Relaxed point defects in TiFeB6 (Pmn21)

Each is one defect in a periodic cell, named by the atoms that it adds and removes. Nearby atoms may have rearranged, and its site needn't be the most stable one. Unless it was free, the lattice is the bulk crystal's, which may come from another functional.

Cu in place of one Ti atom (B96CuFe16Ti15), relaxed in r2SCAN:
128
Lattice="-6.0409 0 5.2692 0 0 10.5383 0 15.4704 21.0766" pbc="T T T"
B -3.016 0.066 3.567
Fe -3.016 1.133 5.25
B -1.508 2.564 5.954
B -3.018 2.209 6.923
B -6.039 0.336 7.166
B -3.017 0.337 7.166
Fe -1.508 3.275 7.835
B -6.039 1.902 8.588
B -3.019 1.903 8.588
B -6.039 0.067 8.836
B -3.021 0.066 8.836
B -4.53 2.391 9.574
B -1.51 2.394 9.574
B -1.508 4.352 9.694
Fe -6.039 1.131 10.52
Fe -3.021 1.133 10.519
B -4.529 2.564 11.223
B -1.509 2.565 11.223
B -4.528 4.525 11.437
B -1.508 4.526 11.438
B -6.039 2.205 12.192
B -3.019 2.209 12.192
B -6.039 4.658 12.33
B -3.019 4.658 12.335
B -6.039 0.335 12.433
B -3.02 0.337 12.435
Fe -4.529 3.274 13.104
Fe -1.508 3.274 13.106
Ti -4.533 6.158 13.197
Ti -1.503 6.161 13.192
B -6.039 1.905 13.857
B -3.018 1.903 13.857
B -6.039 0.069 14.105
B -6.039 4.625 14.057
B -3.018 4.622 14.059
B -3.021 7.758 14.067
B -4.527 2.394 14.843
B -1.507 2.391 14.843
B -4.519 7.673 14.945
B -1.509 7.712 14.95
B -1.51 4.35 14.965
B -4.529 4.352 14.963
Fe -6.039 1.135 15.789
Ti -6.039 6.039 15.817
Ti -3.016 6.057 15.817
Ti -3.054 9.325 15.838
B -4.528 2.565 16.492
B -4.529 4.526 16.707
B -1.509 4.525 16.706
B -4.52 7.68 16.706
B -1.508 7.716 16.701
B -1.517 10.837 16.698
B -6.039 2.209 17.462
B -6.039 4.66 17.606
B -3.018 4.658 17.604
B -6.039 7.727 17.594
B -3.021 7.762 17.585
Fe -4.529 3.274 18.376
Ti -1.513 9.429 18.446
Ti -4.534 6.161 18.461
Ti -1.505 6.158 18.466
Ti -4.52 9.427 18.459
B -6.039 4.624 19.333
B -3.019 4.622 19.328
B -6.039 7.761 19.33
B -3.016 7.758 19.336
B -3.016 10.923 19.354
B -1.518 13.282 20.093
B -4.527 4.35 20.234
B -4.528 7.712 20.219
B -1.519 7.673 20.214
B -4.518 10.794 20.242
B -1.468 10.814 20.265
Fe -3.022 12.204 20.998
Ti -6.039 6.045 21.086
Ti -3.021 6.057 21.086
Cu 0 9.091 21.098
Ti -6.039 9.314 21.097
Ti -2.983 9.325 21.107
B -1.522 13.593 21.756
B -4.529 7.716 21.97
B -1.517 7.68 21.976
B -4.52 10.836 21.967
B -1.476 10.868 21.963
B -3.013 13.071 22.746
B -6.039 11.098 22.843
B -6.039 7.765 22.86
B -3.016 7.762 22.855
B -3.025 11.125 22.884
Ti -4.524 9.429 23.715
Ti -1.517 9.428 23.729
Fe -4.532 14.357 23.691
Fe -1.504 14.356 23.69
B -3.024 12.901 24.387
B -6.039 12.952 24.413
B -6.039 7.727 24.597
B -3.021 10.923 24.624
B -6.039 11.002 24.603
B -4.519 13.282 25.363
B -1.503 13.261 25.356
B -4.568 10.814 25.534
B -1.519 10.795 25.511
B -1.505 15.137 25.606
B -4.522 15.153 25.608
Fe -3.016 12.205 26.267
Fe -6.039 12.259 26.278
B -4.515 13.593 27.026
B -1.511 13.574 27.028
B -4.561 10.868 27.232
B -4.523 15.422 27.277
B -1.507 15.409 27.274
B -6.039 13.137 27.998
B -3.024 13.071 28.016
B -3.013 11.126 28.153
B -6.039 11.221 28.174
Fe -4.533 14.356 28.959
Fe -1.505 14.356 28.96
B -6.039 12.866 29.638
B -3.013 12.902 29.656
B -6.039 10.936 29.901
B -4.534 13.262 30.625
B -4.532 15.137 30.875
B -1.515 15.153 30.877
Fe -6.039 12.196 31.557
B -4.526 13.574 32.297
B -4.53 15.409 32.543
B -1.514 15.421 32.546
B -6.039 13.084 33.291

Cu in place of one Fe atom (B96CuFe15Ti16), relaxed in r2SCAN:
128
Lattice="-6.0409 0 5.2692 0 0 10.5383 0 15.4704 21.0766" pbc="T T T"
B 0 0.334 1.896
B 0 1.906 3.317
B -3.02 0.061 3.573
B 0 0.077 3.569
Fe -3.031 1.138 5.253
Fe 0 1.137 5.253
B -1.511 2.571 5.948
B -3.024 2.22 6.92
B 0 2.223 6.919
B 0 4.658 7.068
B -3.027 0.349 7.177
B 0 0.365 7.179
Fe -1.51 3.276 7.834
B -3.021 1.897 8.584
B 0 1.892 8.579
B -3.021 0.061 8.842
B 0 0.053 8.843
B 0 4.62 8.795
B -4.528 2.392 9.571
B -1.507 2.391 9.569
B -1.51 4.343 9.703
Fe -3.01 1.138 10.523
Fe 0 1.129 10.518
Ti 0 6.046 10.554
B -4.53 2.571 11.218
B -1.508 2.57 11.218
B -4.53 4.531 11.441
B -1.509 4.53 11.443
B -3.017 2.22 12.189
B 0 2.21 12.187
B -3.02 4.657 12.339
B 0 4.661 12.339
B 0 7.748 12.324
B -3.014 0.349 12.446
Fe -4.531 3.276 13.103
Fe -1.507 3.277 13.106
Ti -4.53 6.152 13.199
Ti -1.51 6.15 13.201
B -3.019 1.897 13.853
B -3.021 4.62 14.065
B 0 4.622 14.065
B -3.019 7.742 14.073
B 0 7.747 14.071
B -4.533 2.391 14.838
B -1.512 2.392 14.841
B -4.531 4.343 14.972
B -1.511 4.35 14.969
B -4.532 7.699 14.957
B -1.51 7.703 14.957
Ti -3.021 6.047 15.823
Ti 0 6.055 15.824
Ti -3.032 9.287 15.839
Ti 0 9.316 15.835
B -4.533 2.57 16.487
B -4.531 4.53 16.712
B -1.51 4.531 16.71
B -4.531 7.702 16.706
B -1.51 7.704 16.707
B -1.534 10.825 16.722
B -3.021 4.657 17.608
B -3.02 7.747 17.592
B 0 7.752 17.594
B 0 11.153 17.658
Fe -4.534 3.277 18.376
Ti -4.531 6.15 18.47
Ti -1.511 6.152 18.468
Ti -4.529 9.402 18.454
Ti -1.516 9.403 18.462
B 0 12.83 19.062
B -3.02 4.62 19.334
B -3.022 7.742 19.342
B 0 7.742 19.342
B -3.018 10.904 19.359
B 0 10.887 19.377
B -1.507 13.25 20.065
B -4.53 4.35 20.238
B -4.531 7.703 20.226
B -1.509 7.699 20.226
B -4.506 10.76 20.251
B -1.514 10.793 20.256
Fe -3.055 12.193 20.993
Fe 0 12.207 20.985
Ti -3.019 6.047 21.092
Ti -3.009 9.287 21.108
Ti 0 9.299 21.102
B -1.513 13.588 21.728
B -4.531 7.704 21.976
B -1.51 7.702 21.975
B -4.507 10.825 21.991
B -1.511 10.844 21.976
B -3.016 13.098 22.727
B 0 13.102 22.708
B -3.021 7.747 22.861
B -3.016 11.123 22.886
B 0 11.118 22.879
Ti -4.525 9.403 23.731
Ti -1.512 9.402 23.723
Fe -4.539 14.36 23.676
Fe -1.504 14.36 23.682
B 0 12.923 24.334
B -3.028 12.892 24.364
B -3.023 10.904 24.628
B 0 10.914 24.611
B -4.534 13.25 25.334
B -1.557 13.303 25.328
B -4.527 10.793 25.525
B -1.535 10.76 25.52
B -4.531 15.126 25.607
B -1.509 15.142 25.625
Fe -2.986 12.193 26.262
Cu 0 12.198 26.253
B -4.528 13.588 26.997
B -1.55 13.65 27.017
B -4.53 10.844 27.245
B -4.53 15.421 27.275
B -1.521 15.464 27.285
B -3.025 13.098 27.996
B 0 13.169 27.974
B -3.025 11.123 28.155
Fe -1.502 14.36 28.945
Fe -4.537 14.36 28.951
B -3.013 12.892 29.633
B -4.484 13.303 30.598
B -4.532 15.142 30.894
B -1.51 15.126 30.876
B -4.491 13.65 32.286
B -1.511 15.421 32.544
B -4.52 15.464 32.555

Cu in place of one B atom (B95CuFe16Ti16), relaxed in r2SCAN:
128
Lattice="-6.0409 0 5.2692 0 0 10.5383 0 15.4704 21.0766" pbc="T T T"
B 0 0.365 1.898
B 0 1.905 3.309
B -3.023 0.089 3.56
B 0 0.051 3.561
Fe 0 1.132 5.242
Fe -3.009 1.16 5.24
B -1.505 2.576 5.946
B -3.013 2.223 6.917
B 0 2.205 6.916
B 0 4.663 7.069
B 0 0.329 7.155
B -3.003 0.363 7.155
Fe -1.502 3.286 7.834
B -3.014 1.918 8.579
B 0 1.906 8.583
B -3.018 0.089 8.829
B 0 0.07 8.828
B 0 4.624 8.797
B -4.534 2.395 9.565
B -1.512 2.402 9.568
B -1.509 4.351 9.701
Fe 0 1.142 10.51
Fe -3.032 1.16 10.509
Ti 0 6.049 10.558
B -4.536 2.576 11.215
B -1.512 2.571 11.217
B -4.533 4.531 11.442
B -1.51 4.529 11.441
B -3.028 2.223 12.186
B 0 2.218 12.184
B -3.023 4.656 12.339
B 0 4.66 12.338
B 0 7.736 12.33
B -3.038 0.363 12.424
Fe -4.539 3.286 13.103
Fe -1.507 3.282 13.102
Ti -4.533 6.148 13.205
Ti -1.513 6.146 13.205
B -3.027 1.918 13.848
B -3.022 4.619 14.066
B 0 4.621 14.066
B -3.023 7.74 14.081
B 0 7.731 14.081
B -4.529 2.402 14.837
B -1.507 2.395 14.834
B -1.509 4.344 14.972
B -4.531 4.351 14.97
B -4.532 7.7 14.963
B -1.511 7.696 14.964
Ti 0 6.047 15.826
Ti -3.022 6.051 15.827
Ti -3.021 9.295 15.848
Ti 0 9.294 15.846
B -4.529 2.571 16.486
B -4.531 4.529 16.71
B -1.508 4.531 16.711
B -4.531 7.703 16.714
B -1.51 7.701 16.716
B -1.511 10.837 16.72
B -3.018 4.656 17.608
B -3.017 7.747 17.598
B 0 7.744 17.602
B 0 11.094 17.635
Fe -4.534 3.282 18.371
Ti -4.528 6.146 18.474
Ti -1.508 6.148 18.474
Ti -4.507 9.363 18.472
Ti -1.51 9.403 18.472
B 0 12.912 19.141
B -3.019 4.619 19.335
B -3.018 7.74 19.35
B 0 7.744 19.348
B -3.024 10.908 19.368
B 0 10.944 19.359
B -1.525 13.266 20.068
B -4.532 4.344 20.241
B -4.53 7.696 20.233
B -1.509 7.7 20.232
B -4.537 10.797 20.26
B -1.511 10.807 20.256
Fe -3.007 12.197 21.002
Fe 0 12.216 21.018
Ti -3.019 6.051 21.096
Ti -3.02 9.295 21.117
Ti 0 9.309 21.123
B -1.565 13.629 21.722
B -4.531 7.701 21.985
B -1.51 7.703 21.983
B -4.53 10.837 21.989
B -1.503 10.834 21.982
B 0 13.455 22.518
B -3.016 13.099 22.735
B -3.024 7.747 22.867
B 0 10.953 22.859
B -3.013 11.124 22.892
Ti -4.531 9.403 23.742
Ti -1.534 9.363 23.741
Fe -4.524 14.36 23.683
Fe -1.557 14.436 23.65
Cu 0 12.674 24.194
B -2.994 12.893 24.377
B 0 10.782 24.639
B -3.017 10.908 24.637
B -4.516 13.266 25.337
B -1.534 13.276 25.378
B -4.53 10.807 25.526
B -1.504 10.797 25.529
B -4.514 15.147 25.594
B -1.506 15.138 25.589
Fe -3.034 12.197 26.271
Fe 0 12.113 26.407
B -4.476 13.629 26.991
B -1.499 13.557 27.036
B -4.515 15.465 27.248
B -4.538 10.834 27.251
B -1.513 15.41 27.261
B -3.025 13.099 28.004
B 0 13.081 28.037
B -3.028 11.124 28.161
Fe -4.484 14.436 28.92
Fe -1.517 14.36 28.953
B -3.047 12.893 29.646
B -4.507 13.276 30.647
B -4.535 15.138 30.858
B -1.526 15.147 30.864
B -4.542 13.557 32.305
B -4.528 15.41 32.531
B -1.526 15.465 32.517
